Relaxed point defects in In4As3P (Pmm2)

Each is one defect in a periodic cell, named by the atoms that it adds and removes. Nearby atoms may have rearranged, and its site needn't be the most stable one. Unless it was free, the lattice is the bulk crystal's, which may come from another functional.

Ge in place of one In atom (As36GeIn47P12, charge +1), relaxed in r2SCAN+rVV10:
96
Lattice="0 8.5309 -12.0631 0 -8.5309 -12.0631 -12.7926 8.5309 0" pbc="T T T"
P -6.396 4.266 -22.599
In -6.381 2.19 -21.11
In -2.093 2.197 -21.134
In -10.698 6.336 -21.134
In -6.41 6.343 -21.11
As 0 -2.168 -19.566
As -4.229 2.156 -19.6
As -8.562 6.377 -19.6
As -12.791 10.701 -19.566
In -4.253 0 -18.103
In 0.001 0.001 -18.086
In -8.538 8.533 -18.103
In 0 -4.279 -17.995
In -8.551 4.264 -18.009
In -4.24 4.269 -18.01
In 0.001 4.281 -17.995
As -6.391 0.001 -16.574
As -2.13 0 -16.555
P -6.396 4.266 -16.601
As -10.662 8.533 -16.555
As -6.4 8.532 -16.574
P -10.675 4.247 -16.542
P -2.116 4.286 -16.542
In -2.134 -2.185 -15.076
In -10.652 2.149 -15.067
In -6.392 2.191 -15.105
In -2.134 2.186 -15.077
In -10.657 6.347 -15.077
In -6.399 6.342 -15.105
In -2.139 6.383 -15.066
In -10.657 10.718 -15.076
As -4.275 -2.163 -13.557
As -8.517 2.177 -13.557
As -4.273 2.166 -13.556
As -8.518 6.367 -13.556
As -4.273 6.355 -13.557
As -8.516 10.695 -13.557
As 0.001 -2.186 -13.548
As -12.791 2.049 -13.462
As 0.001 2.188 -13.548
As 0 6.485 -13.462
Ge 0.001 -8.529 -12.061
In -8.549 0.001 -12.109
In -4.302 0.002 -12.07
In 0.001 0.001 -12.063
In -8.489 8.531 -12.07
In -4.242 8.532 -12.108
In -4.271 -4.255 -11.974
In -8.52 4.273 -11.973
In -4.271 4.259 -11.973
In -8.52 12.788 -11.974
In 0.001 -4.277 -11.946
In 0.001 4.28 -11.946
As -10.777 0.001 -10.623
As -2.014 8.532 -10.623
P -2.137 -4.256 -10.544
As -6.446 0.001 -10.524
As -2.151 0.001 -10.549
P -10.655 4.275 -10.543
P -6.396 4.266 -10.536
P -2.137 4.258 -10.543
As -10.64 8.532 -10.549
As -6.345 8.532 -10.524
P -10.654 12.79 -10.544
In -2.137 -2.172 -9.058
In -10.697 2.197 -9.071
In -2.136 2.175 -9.057
In -2.094 6.336 -9.071
In -10.655 6.359 -9.057
In -10.655 10.706 -9.058
In -6.408 2.189 -9.047
In -6.383 6.343 -9.047
As -4.268 -2.163 -7.528
As 0 -2.166 -7.532
As -8.561 2.158 -7.538
As -4.267 2.164 -7.527
As -8.524 6.369 -7.527
As -4.23 6.375 -7.538
As -12.791 10.699 -7.532
As -8.523 10.697 -7.528
In 0.001 0.001 -6.055
In -4.27 0 -6.044
In -8.521 8.534 -6.045
In -8.551 4.27 -5.946
In -4.24 4.263 -5.946
As -2.128 0.001 -4.515
P -2.116 4.247 -4.478
P -10.675 4.286 -4.478
P -6.396 4.267 -4.537
As -10.663 8.532 -4.515
In -2.138 2.15 -3.003
In -6.397 2.191 -3.042
In -6.394 6.342 -3.042
In -10.654 6.383 -3.003
As -4.272 2.178 -1.494
As -8.52 6.354 -1.494

Ge in place of one In atom (As18GeIn23P6, atomic moments summing to 0.6 μB), relaxed in HSE06:
48
Lattice="0 8.5309 -6.0316 0 8.5309 6.0316 12.7926 0 0" pbc="T T T"
As 2.07 8.529 -4.545
As 6.392 8.532 -4.519
As 10.717 8.533 -4.545
In 2.118 6.343 -3.043
In 6.389 6.347 -3.037
In 10.668 6.347 -3.045
In 2.114 10.713 -3.045
In 6.395 10.716 -3.039
In 10.662 10.713 -3.041
As 0 2.092 -1.461
As 4.264 2.165 -1.502
As 8.53 2.165 -1.492
As 4.254 6.371 -1.508
As 8.53 6.372 -1.514
As 12.79 6.356 -1.499
As 4.253 10.691 -1.516
As 8.527 10.69 -1.507
As 12.787 10.701 -1.5
As 4.26 14.891 -1.489
As 8.526 14.894 -1.498
As -0.001 14.968 -1.456
Ge 12.791 0.004 0.002
In 4.26 8.533 -0.024
In 8.528 8.528 -0.02
In 12.79 8.529 -0.015
In 0.003 4.244 0.08
In 4.264 4.27 0.076
In 8.538 4.277 0.079
In 4.252 12.78 0.084
In 8.524 12.788 0.079
In 12.785 12.811 0.08
P 2.13 4.274 1.514
P 6.4 4.273 1.51
P 10.67 4.275 1.52
As 2.13 8.526 1.518
As 6.393 8.531 1.514
As 10.658 8.528 1.521
P 2.117 12.782 1.521
P 6.39 12.79 1.514
P 10.659 12.783 1.519
In 6.39 6.349 3.002
In 2.127 6.352 3.014
In 10.666 6.356 3.016
In 2.127 10.695 3.012
In 6.401 10.71 3
In 10.663 10.698 3.013
In 4.247 8.532 6.014
In 8.538 8.526 6.017

Ge in place of one In atom (As18GeIn23P6, charge -1), relaxed in HSE06:
48
Lattice="0 8.5309 -6.0316 0 8.5309 6.0316 12.7926 0 0" pbc="T T T"
In 4.284 8.52 -5.954
In 8.692 8.533 -5.91
As 11.01 8.543 -4.713
As 2.044 8.519 -4.508
As 6.457 8.529 -4.492
In 10.632 6.506 -3.11
In 10.625 10.567 -3.1
In 2.076 6.348 -3.006
In 6.397 6.342 -3.016
In 2.073 10.708 -3.021
In 6.391 10.711 -3.011
As 4.223 2.135 -1.488
As 8.5 2.128 -1.452
As 12.73 2.11 -1.452
As 12.73 6.344 -1.49
As 4.244 6.368 -1.503
As 8.536 6.361 -1.492
As 4.233 10.687 -1.503
As 8.53 10.701 -1.49
As 12.73 10.717 -1.491
As 4.232 14.915 -1.495
As 8.506 14.941 -1.457
As 12.727 14.963 -1.428
In 0.005 8.53 -0.022
In 4.233 8.526 0
In 8.51 8.53 -0.014
In 4.268 4.25 0.067
In 12.758 4.24 0.102
In 8.548 4.261 0.091
In 4.269 12.804 0.064
In 8.545 12.806 0.086
In 12.759 12.816 0.1
P 2.128 4.24 1.5
P 6.392 4.269 1.524
As 6.378 8.531 1.531
As 10.649 8.538 1.517
P 2.129 12.828 1.495
P 6.391 12.784 1.522
P 10.648 4.246 1.574
As 2.111 8.53 1.551
P 10.648 12.828 1.564
In 2.057 6.297 3.013
In 6.378 6.348 3.028
In 10.621 6.364 3.018
In 6.371 10.709 3.034
In 10.611 10.716 3.02
In 2.06 10.768 3.001
Ge 1.215 8.535 5.162

Se in place of one As atom (As17In24P6Se, charge -1), relaxed in r2SCAN+rVV10:
48
Lattice="0 8.5309 -6.0316 0 8.5309 6.0316 12.7926 0 0" pbc="T T T"
As 2.046 8.498 -4.537
As 6.35 8.553 -4.545
As 10.563 8.642 -4.466
In 6.357 6.365 -3.085
In 10.602 6.405 -3.12
In 2.163 10.693 -3.101
In 2.177 6.384 -2.962
In 6.565 10.711 -3.018
In 11.313 10.869 -2.921
As 8.48 6.405 -1.562
As 12.752 6.393 -1.562
As 4.368 10.694 -1.575
As 8.776 10.71 -1.631
As 12.78 2.146 -1.488
As 4.235 2.171 -1.518
As 8.503 2.159 -1.497
As 8.51 14.874 -1.52
As 12.723 14.863 -1.55
As 4.287 6.387 -1.446
As 4.305 14.865 -1.436
Se 0.993 10.647 -0.715
In 8.5 8.606 -0.112
In 8.441 4.317 0.008
In 12.67 4.303 0.037
In 4.248 8.583 -0.001
In 8.49 12.719 0.013
In 12.639 17.011 -0.006
In 4.201 4.249 0.099
In 0.009 8.363 0.147
In 4.251 12.727 0.097
In 12.775 12.914 0.184
P 10.538 4.273 1.412
P 2.031 4.265 1.501
P 6.353 4.255 1.5
As 6.403 8.539 1.501
As 10.594 8.558 1.511
P 6.389 12.772 1.509
P 10.605 12.786 1.511
As 2.184 8.421 1.638
P 2.149 12.856 1.589
In 10.588 6.309 2.898
In 6.386 6.341 2.975
In 2.099 10.702 2.979
In 6.395 10.7 3.004
In 10.649 10.723 3.022
In 2.174 6.261 3.105
In 8.505 8.497 6.003
In 4.207 8.551 6.014

Se in place of one As atom (As17In24P6Se, charge -3), relaxed in r2SCAN+rVV10:
48
Lattice="0 8.5309 -6.0316 0 8.5309 6.0316 12.7926 0 0" pbc="T T T"
In 8.577 8.529 -6.025
As 2.177 8.547 -4.606
As 6.391 8.599 -4.558
As 10.68 8.664 -4.475
In 6.385 6.377 -3.148
In 10.591 6.457 -3.065
In 1.449 10.705 -3.125
In 2.247 6.47 -3.026
In 6.302 10.7 -2.869
In 11.342 10.858 -2.735
As 3.939 10.671 -1.697
As 8.685 10.714 -1.705
As 0.009 6.414 -1.601
As 12.779 14.8 -1.588
As 4.343 6.406 -1.49
As 8.467 6.386 -1.515
As 4.367 14.794 -1.48
As 8.506 14.883 -1.503
Se 0.84 10.618 -0.241
In 4.158 8.614 -0.06
In 8.424 8.643 -0.129
In 8.535 4.247 0.045
In -0.001 4.315 0.006
In 4.298 4.257 0.033
In 4.193 12.645 0.044
In 8.446 12.688 -0.01
In 12.772 16.941 -0.029
In 12.725 8.268 0.239
In 12.674 12.937 0.254
P 2.166 4.225 1.394
P 10.664 4.222 1.426
P 6.406 4.183 1.487
As 6.33 8.547 1.469
As 10.493 8.489 1.544
P 6.345 12.751 1.478
P 10.51 12.837 1.563
P 2.136 12.919 1.6
As 2.18 8.334 1.676
In 10.594 6.248 2.939
In 6.417 6.308 2.902
In 2.058 10.699 2.883
In 2.249 6.136 3.049
In 6.38 10.696 2.997
In 10.681 10.706 2.979
As 0 10.648 4.527
As 4.219 10.686 4.468
As 8.527 10.67 4.497
In 4.283 8.494 5.936

Se in place of one As atom (As17In24P6Se, charge -2, atomic moments summing to 0.5 μB), relaxed in r2SCAN+rVV10:
48
Lattice="0 8.5309 -6.0316 0 8.5309 6.0316 12.7926 0 0" pbc="T T T"
As 2.135 8.532 -4.553
As 10.635 8.569 -4.551
As 6.402 8.593 -4.513
In 1.396 10.721 -3.183
In 6.369 6.362 -3.113
In 10.597 6.423 -3.055
In 11.262 10.779 -3.062
In 2.246 6.439 -2.983
In 6.417 10.722 -2.875
As 4.043 10.693 -1.711
As 8.796 10.719 -1.67
As 0.004 6.449 -1.586
As 12.784 14.809 -1.57
As 0.018 2.143 -1.469
As 4.257 2.173 -1.522
As 8.528 2.16 -1.513
As 8.473 6.397 -1.518
As 8.506 14.875 -1.512
As 4.333 6.397 -1.437
As 4.358 14.851 -1.432
Se 0.9 10.657 -0.49
In 4.225 8.648 -0.061
In 8.504 8.633 -0.106
In 8.497 4.28 0.046
In 12.786 4.358 0.009
In 4.234 12.656 0.04
In 8.503 12.708 0.014
In 12.772 16.95 -0.037
In 4.275 4.247 0.098
In 12.789 8.336 0.225
In 12.762 12.95 0.277
P 10.638 4.288 1.397
P 6.403 4.218 1.52
P 2.118 4.274 1.462
As 6.385 8.567 1.472
P 6.382 12.762 1.479
As 10.569 8.519 1.56
P 10.58 12.818 1.564
P 2.179 12.894 1.617
As 2.216 8.406 1.661
In 6.4 6.345 2.929
In 10.607 6.281 2.957
In 2.106 10.711 2.962
In 6.402 10.714 2.999
In 10.691 10.715 3.024
In 2.248 6.227 3.084
In 4.281 8.546 6.01
In 8.519 8.516 6

Se in place of one As atom (As35In48P12Se, charge +1), relaxed in r2SCAN+rVV10:
96
Lattice="0 8.5309 -12.0631 0 -8.5309 -12.0631 -12.7926 8.5309 0" pbc="T T T"
P -6.385 4.253 -22.614
In -6.393 2.179 -21.124
In -2.146 2.205 -21.13
In -10.655 6.253 -21.063
In -6.374 6.327 -21.131
As -0.016 -2.148 -19.599
As -4.265 2.166 -19.59
As -0.015 2.15 -19.598
As -8.504 6.383 -19.597
In -4.262 0 -18.111
In -12.784 8.531 -18.093
In -8.529 8.533 -18.092
In -12.788 4.264 -18.02
In -8.527 4.263 -18.018
In -4.259 4.265 -18.012
In -12.786 12.8 -18.02
As -6.392 0 -16.571
As -2.131 0 -16.578
P -10.658 4.271 -16.588
P -6.397 4.265 -16.583
P -2.122 4.268 -16.583
As -10.657 8.532 -16.566
As -6.389 8.531 -16.578
In -2.13 -2.183 -15.099
In -10.657 2.182 -15.115
In -6.39 2.184 -15.096
In -2.13 2.184 -15.099
In -10.657 6.346 -15.096
In -6.392 6.348 -15.099
In -2.131 6.348 -15.093
In -10.656 10.716 -15.095
As -4.262 -2.163 -13.564
As -12.771 2.188 -13.56
As -8.541 2.189 -13.561
As -4.261 2.165 -13.564
As -12.791 6.373 -13.571
As -8.523 6.373 -13.57
As -4.261 6.368 -13.563
As -12.791 10.689 -13.571
As -8.522 10.688 -13.571
As -12.771 14.875 -13.559
In -8.427 0 -12.149
In -4.261 0.001 -12.082
In 0.001 0 -12.08
In -8.521 8.531 -12.078
In -4.26 8.532 -12.082
In -0.089 8.531 -12.144
In -4.261 -4.264 -11.99
In -0.014 -4.243 -11.984
In -0.013 4.243 -11.984
In -8.508 4.287 -11.982
In -4.261 4.267 -11.99
In -8.508 12.774 -11.982
P -2.136 -4.252 -10.551
P -10.658 4.271 -10.575
P -6.385 4.278 -10.551
P -2.136 4.253 -10.551
P -10.658 12.792 -10.575
Se -10.655 0 -10.543
As -6.394 0.001 -10.517
As -2.132 0.001 -10.546
As -10.656 8.532 -10.547
As -6.388 8.531 -10.545
As -2.128 8.532 -10.517
In -2.128 -2.177 -9.062
In -6.374 2.205 -9.066
In -2.127 2.178 -9.061
In -10.657 6.35 -9.063
In -2.147 6.327 -9.068
In -6.392 6.353 -9.061
In -10.656 10.713 -9.063
In -10.656 2.279 -9.001
As -4.255 -2.166 -7.527
As -8.505 2.151 -7.534
As -4.255 2.166 -7.527
As -12.787 6.367 -7.533
As -8.526 6.369 -7.533
As -4.265 6.364 -7.526
As -12.786 10.696 -7.533
As -8.526 10.696 -7.533
In -4.257 -0.001 -6.048
In -0.001 0.001 -6.047
In -8.526 4.272 -5.956
In -8.52 8.533 -6.047
In -4.259 4.265 -5.949
As -2.128 0 -4.507
P -10.657 4.261 -4.524
P -6.397 4.268 -4.519
P -2.122 4.264 -4.519
As -10.657 8.532 -4.522
In -10.658 6.35 -3.053
In -6.39 2.184 -3.036
In -2.13 2.184 -3.03
In -6.392 6.349 -3.031
As -4.26 2.165 -1.5
As -8.543 6.342 -1.497

Se in place of one As atom (As17In24P6Se, charge -1), relaxed in HSE06:
48
Lattice="0 8.5309 -6.0316 0 8.5309 6.0316 12.7926 0 0" pbc="T T T"
In 3.645 8.47 -5.872
As 6.193 8.523 -4.627
As 10.554 8.532 -4.582
Se 1.147 8.56 -3.73
In 6.431 6.412 -3.103
In 6.429 10.641 -3.11
In 10.661 6.405 -3.019
In 10.662 10.661 -3.02
In 2.138 6.238 -2.91
In 2.136 10.868 -2.891
As 0.091 2.177 -1.525
As 4.324 6.379 -1.5
As 8.525 6.371 -1.497
As 4.327 10.685 -1.496
As 8.521 10.687 -1.502
As 0.105 14.895 -1.503
As 12.762 6.299 -1.421
As 12.755 10.773 -1.415
In 4.319 4.196 -0.013
In 8.576 4.232 0.038
In 0.033 8.533 -0.033
In 4.279 8.529 0.003
In 8.532 8.53 -0.008
In 8.552 12.814 0.048
In 4.312 12.867 -0.013
In 12.775 4.212 0.143
In 12.757 12.854 0.155
P 6.444 4.212 1.446
P 2.182 4.253 1.473
As 2.145 8.541 1.528
As 6.42 8.529 1.527
As 10.693 8.531 1.509
P 2.172 12.837 1.471
P 6.422 12.832 1.467
P 10.662 4.241 1.561
P 10.64 12.822 1.567
In 6.453 6.276 2.932
In 2.273 6.325 2.987
In 10.732 6.36 3.018
In 10.709 10.699 3.012
In 2.27 10.757 2.987
In 6.412 10.763 2.959
As 4.391 6.44 4.485
As 8.569 6.378 4.499
As 4.352 10.591 4.532
As 8.55 10.669 4.491
In 8.37 8.525 6.017
In 12.74 8.542 5.97

Ti in place of one In atom (As18In23P6Ti, charge +1), relaxed in r2SCAN+rVV10:
48
Lattice="0 8.5309 -6.0316 0 8.5309 6.0316 12.7926 0 0" pbc="T T T"
As 2.118 8.511 -4.495
As 6.393 8.515 -4.524
As 10.661 8.513 -4.503
In 6.398 10.704 -3.053
In 10.68 10.709 -3.052
In 2.134 6.317 -3.016
In 6.393 6.349 -3.025
In 10.648 6.326 -3.018
In 2.116 10.707 -3.045
As 4.259 2.148 -1.482
As 8.524 2.149 -1.488
As 4.259 6.384 -1.486
As 8.527 6.385 -1.482
As -0.001 10.686 -1.504
As 4.26 10.715 -1.528
As 8.537 10.713 -1.528
As 4.251 14.88 -1.524
As 8.528 14.875 -1.526
As 12.787 14.912 -1.494
As 12.791 2.312 -1.403
As 12.787 6.238 -1.412
In 12.79 0.016 -0.003
In 12.788 8.522 -0.003
In 4.255 8.562 -0.018
In 8.536 8.564 -0.014
In 4.251 17.03 -0.014
Ti 0.001 4.281 0.119
In 4.27 4.268 0.06
In 8.513 4.264 0.059
In 4.27 12.796 0.078
In 8.517 12.792 0.079
In 12.79 12.796 0.083
P 2.038 4.262 1.434
P 10.751 4.267 1.428
P 6.392 4.267 1.511
As 6.395 8.546 1.507
As 2.125 8.553 1.531
As 10.665 8.558 1.539
P 2.13 12.792 1.508
P 6.393 12.797 1.523
P 10.657 12.797 1.51
In 2.106 6.351 2.983
In 6.389 6.358 2.981
In 10.674 6.352 2.983
In 2.137 10.735 3.017
In 6.39 10.712 3.004
In 10.652 10.745 3.022
In 8.529 8.499 6.01

Ti in place of one In atom (As18In23P6Ti, charge -1, atomic moments summing to 1.5 μB), loosely relaxed in r2SCAN+rVV10:
48
Lattice="0 8.5309 -6.0316 0 8.5309 6.0316 12.7926 0 0" pbc="T T T"
As 2.121 8.536 -4.506
As 6.392 8.529 -4.516
As 10.668 8.538 -4.51
In 10.665 10.754 -3.057
In 6.389 6.348 -3.024
In 2.09 6.353 -3.022
In 10.687 6.357 -3.024
In 2.135 10.744 -3.046
In 6.396 10.712 -3.028
As 4.258 2.167 -1.506
As 8.534 2.175 -1.506
As 12.785 6.298 -1.454
As 4.251 6.356 -1.503
As 8.528 6.365 -1.504
As -0.001 10.699 -1.505
As 4.263 10.687 -1.495
As 8.534 10.696 -1.503
As 4.254 14.898 -1.501
As 8.524 14.902 -1.494
As 12.783 14.903 -1.501
As 0.002 2.25 -1.445
In 12.784 8.51 -0.053
In 4.246 8.517 -0.01
In 8.538 8.528 -0.015
Ti 0.001 4.278 0.113
In 4.244 4.26 0.103
In 8.544 4.269 0.1
In 4.258 12.794 0.079
In 8.531 12.796 0.082
In 12.791 12.799 0.078
P 2.079 4.259 1.467
P 6.394 4.264 1.516
P 10.711 4.274 1.46
As 2.113 8.527 1.523
As 6.394 8.53 1.514
As 10.665 8.533 1.525
P 2.13 12.796 1.515
P 6.393 12.796 1.514
P 10.66 12.798 1.516
In 2.12 6.31 2.979
In 6.391 6.345 3.004
In 10.65 6.318 2.982
In 2.095 10.707 3.011
In 6.396 10.709 3.006
In 10.7 10.712 3.014
In 4.25 8.535 6.016
In 8.536 8.543 6.018
In 0.001 8.56 5.984

Ti in place of one In atom (As18In23P6Ti, charge -3, atomic moments summing to 1.5 μB), loosely relaxed in r2SCAN+rVV10:
48
Lattice="0 8.5309 -6.0316 0 8.5309 6.0316 12.7926 0 0" pbc="T T T"
As 2.153 8.55 -4.523
As 6.389 8.564 -4.519
As 10.676 8.577 -4.498
In 10.68 6.369 -3.066
In 2.085 10.799 -3.127
In 2.088 6.391 -3.006
In 6.352 6.378 -3.034
In 6.355 10.746 -3.019
In 10.618 10.777 -3.035
As 0.032 2.245 -1.463
As 8.551 2.197 -1.476
As 12.756 6.325 -1.461
As 4.244 6.354 -1.475
As 8.519 6.386 -1.548
As 4.198 10.722 -1.52
As 8.487 10.737 -1.462
As 12.777 10.707 -1.526
As 4.309 14.886 -1.467
Ti 12.782 4.281 0.014
In 8.526 8.528 -0.035
In 12.787 8.529 -0.045
In 4.233 8.558 -0.029
In 12.778 12.816 0.047
In 4.21 4.225 0.143
In 8.582 4.334 0.128
In 4.252 12.776 0.118
In 8.518 12.859 0.11
P 10.803 4.224 1.403
P 1.975 4.31 1.402
P 6.405 4.28 1.506
As 2.12 8.503 1.524
As 6.386 8.528 1.497
As 10.649 8.521 1.508
P 2.104 12.845 1.521
P 6.393 12.802 1.542
P 10.662 12.774 1.522
In 10.701 6.266 2.914
In 2.17 6.294 2.996
In 6.432 6.346 3.002
In 2.104 10.712 2.959
In 6.437 10.696 3.007
In 10.703 10.687 3.024
As 0.012 6.394 4.512
As 8.582 6.381 4.508
As 4.263 10.713 4.483
In 8.545 8.53 6.024
In 0.01 8.573 5.996
In 4.268 8.567 5.989

Ti in place of one In atom (As18In23P6Ti, charge -2, atomic moments summing to 2.1 μB), loosely relaxed in r2SCAN+rVV10:
48
Lattice="0 8.5309 -6.0316 0 8.5309 6.0316 12.7926 0 0" pbc="T T T"
As 2.134 8.535 -4.515
As 6.394 8.538 -4.507
As 10.677 8.552 -4.51
In 2.12 10.755 -3.074
In 6.382 6.347 -3.028
In 2.088 6.362 -3.015
In 10.704 6.366 -3.03
In 6.379 10.727 -3.02
In 10.652 10.757 -3.05
As 4.256 2.168 -1.52
As 8.539 2.19 -1.498
As 4.253 6.34 -1.497
As 8.533 6.367 -1.522
As 4.241 10.691 -1.495
As 8.52 10.694 -1.488
As 12.79 10.695 -1.51
As 4.268 14.899 -1.489
As 8.542 14.907 -1.494
As 12.791 14.908 -1.503
As 0.004 2.27 -1.44
As 12.786 6.275 -1.441
In 12.779 8.5 -0.063
In 8.54 0.018 -0.01
In 4.239 8.513 -0.015
In 8.524 8.516 -0.017
In 4.224 4.239 0.123
In 8.561 4.294 0.118
Ti 12.786 4.269 0.116
In 4.25 12.79 0.09
In 8.534 12.805 0.086
In 12.786 12.799 0.07
P 2.043 4.271 1.455
P 6.395 4.264 1.51
P 10.738 4.261 1.459
As 2.109 8.512 1.519
As 6.386 8.524 1.518
As 10.657 8.527 1.513
P 2.121 12.806 1.521
P 6.395 12.792 1.513
P 10.66 12.79 1.524
In 2.133 6.305 2.984
In 6.406 6.334 3.008
In 10.668 6.307 2.963
In 2.086 10.698 3.002
In 6.407 10.707 3.007
In 10.702 10.699 3.018
In 4.263 8.548 6.013
In 0.01 8.573 5.977

Ti in place of one In atom (As18In23P6Ti, atomic moments summing to 0.8 μB), relaxed in r2SCAN+rVV10:
48
Lattice="0 8.5309 -6.0316 0 8.5309 6.0316 12.7926 0 0" pbc="T T T"
As 2.118 8.524 -4.504
As 6.391 8.522 -4.517
As 10.662 8.529 -4.509
In 2.115 6.332 -3.029
In 6.391 6.349 -3.021
In 10.663 6.34 -3.033
In 2.13 10.721 -3.04
In 6.397 10.707 -3.04
In 10.67 10.729 -3.049
As 4.256 2.155 -1.496
As 8.532 2.161 -1.498
As 12.784 6.268 -1.463
As 4.252 6.37 -1.495
As 8.529 6.376 -1.492
As 0 10.682 -1.501
As 4.264 10.698 -1.507
As 8.533 10.703 -1.514
As 4.256 14.89 -1.511
As 8.522 14.891 -1.506
As 12.786 14.916 -1.495
As 0.001 2.299 -1.438
In 12.79 0.038 -0.027
In 4.252 8.538 -0.012
In 8.54 8.547 -0.012
In 12.788 8.503 -0.023
Ti 0 4.298 0.124
In 4.255 4.261 0.077
In 8.53 4.264 0.077
In 4.27 12.795 0.078
In 8.518 12.793 0.079
In 12.79 12.797 0.077
P 2.063 4.257 1.466
P 6.392 4.265 1.511
P 10.726 4.274 1.462
As 2.122 8.536 1.529
As 6.396 8.537 1.512
As 10.666 8.542 1.534
P 2.134 12.791 1.503
P 6.393 12.796 1.524
P 10.654 12.794 1.505
In 2.117 6.33 2.986
In 10.657 6.336 2.99
In 6.391 6.352 2.992
In 2.113 10.721 3.01
In 6.394 10.71 3.007
In 10.68 10.729 3.016
In 4.25 8.515 6.018
In 8.53 8.522 6.015

Ti in place of one In atom (As18In23P6Ti, atomic moments summing to 0.9 μB), relaxed in HSE06:
48
Lattice="0 8.5309 -6.0316 0 8.5309 6.0316 12.7926 0 0" pbc="T T T"
As 2.12 8.527 -4.504
As 6.392 8.521 -4.52
As 10.665 8.529 -4.511
In 2.11 6.337 -3.024
In 6.392 6.347 -3.023
In 10.666 6.344 -3.027
In 2.129 10.719 -3.038
In 6.396 10.707 -3.041
In 10.67 10.726 -3.047
As 4.257 2.157 -1.498
As 8.528 2.163 -1.5
As 12.782 6.278 -1.456
As 4.252 6.372 -1.498
As 8.529 6.375 -1.494
As 4.264 10.697 -1.508
As 8.533 10.701 -1.514
As 12.791 10.686 -1.501
As 4.256 14.891 -1.508
As 8.524 14.893 -1.506
As 12.785 14.916 -1.497
As 0.003 2.269 -1.445
In 4.249 8.536 -0.012
In 8.54 8.543 -0.012
In 12.789 8.506 -0.031
Ti 0 4.281 0.129
In 4.259 4.264 0.072
In 8.525 4.266 0.076
In 4.262 12.794 0.076
In 8.526 12.794 0.077
In 12.791 12.8 0.072
P 2.089 4.258 1.477
P 6.391 4.265 1.512
P 10.701 4.274 1.473
As 2.118 8.534 1.526
As 6.395 8.538 1.509
As 10.671 8.544 1.529
P 2.129 12.794 1.51
P 6.393 12.797 1.515
P 10.659 12.798 1.51
In 2.12 6.334 2.99
In 10.658 6.341 2.992
In 6.391 6.352 2.992
In 2.116 10.719 3.01
In 6.392 10.712 3.003
In 10.676 10.728 3.017
In 4.249 8.52 6.018
In 8.532 8.526 6.015
In -0.001 8.563 6.006

Ti in place of one In atom (As18In23P6Ti, charge -1, atomic moments summing to 1.6 μB), loosely relaxed in HSE06:
48
Lattice="0 8.5309 -6.0316 0 8.5309 6.0316 12.7926 0 0" pbc="T T T"
As 2.121 8.539 -4.515
As 6.393 8.533 -4.514
As 10.667 8.542 -4.517
In 10.654 10.747 -3.05
In 6.389 6.35 -3.024
In 2.088 6.36 -3.025
In 10.689 6.364 -3.026
In 2.141 10.74 -3.042
In 6.395 10.715 -3.027
As 0.001 2.231 -1.463
As 4.256 2.17 -1.508
As 8.533 2.176 -1.51
As 12.785 6.313 -1.468
As 4.249 6.356 -1.507
As 8.53 6.362 -1.507
As 4.265 10.684 -1.491
As 8.529 10.69 -1.496
As 12.79 10.702 -1.508
As 4.258 14.903 -1.494
As 8.522 14.907 -1.49
As 12.787 14.9 -1.505
In 12.786 8.512 -0.059
In 4.249 8.513 -0.01
In 8.537 8.521 -0.014
Ti 0 4.274 0.123
In 4.248 4.261 0.101
In 8.539 4.267 0.099
In 4.255 12.794 0.08
In 8.533 12.797 0.08
In 12.79 12.8 0.076
P 2.111 4.26 1.49
P 6.394 4.265 1.514
P 10.678 4.273 1.486
As 2.115 8.523 1.515
As 6.394 8.527 1.516
As 10.666 8.528 1.517
P 2.128 12.796 1.519
P 6.394 12.797 1.513
P 10.659 12.798 1.52
In 2.131 6.316 2.984
In 6.391 6.344 3.006
In 10.646 6.322 2.987
In 2.094 10.7 3.007
In 6.394 10.71 3.004
In 10.7 10.704 3.01
In 4.252 8.541 6.018
In 8.535 8.548 6.018
In -0.001 8.557 5.977

Ti in place of one In atom (As18In23P6Ti, charge -3, atomic moments summing to 1.6 μB), relaxed in HSE06:
48
Lattice="0 8.5309 -6.0316 0 8.5309 6.0316 12.7926 0 0" pbc="T T T"
As 2.152 8.545 -4.53
As 6.391 8.568 -4.534
As 10.664 8.585 -4.502
In 10.681 6.369 -3.072
In 2.084 10.789 -3.13
In 2.079 6.395 -3.002
In 6.362 6.386 -3.043
In 6.355 10.738 -3.027
In 10.613 10.774 -3.028
As 0.032 2.228 -1.477
As 8.552 2.192 -1.481
As 12.75 6.33 -1.468
As 4.247 6.358 -1.488
As 8.523 6.378 -1.548
As 4.198 10.719 -1.529
As 8.484 10.731 -1.454
As 12.777 10.7 -1.527
As 4.314 14.89 -1.462
In 0.003 0.047 -0.034
In -0.001 8.52 -0.044
In 8.521 8.519 -0.032
In 4.236 8.56 -0.035
In 12.778 12.809 0.049
In 4.237 4.234 0.128
In 8.562 4.329 0.12
Ti 12.789 4.274 0.062
In 4.251 12.77 0.118
In 8.519 12.864 0.11
P 10.736 4.228 1.439
P 2.054 4.318 1.439
P 6.406 4.281 1.513
As 2.131 8.5 1.521
As 6.38 8.532 1.492
As 10.646 8.525 1.502
P 6.393 12.8 1.546
P 10.66 12.771 1.521
P 2.103 12.853 1.523
In 10.705 6.281 2.915
In 2.178 6.309 3.005
In 6.433 6.357 2.993
In 2.098 10.715 2.952
In 6.426 10.695 3.008
In 10.71 10.688 3.023
As 0.014 6.392 4.516
As 8.584 6.38 4.495
As 4.25 10.715 4.483
In 8.544 8.521 6.014
In 4.265 8.571 5.993
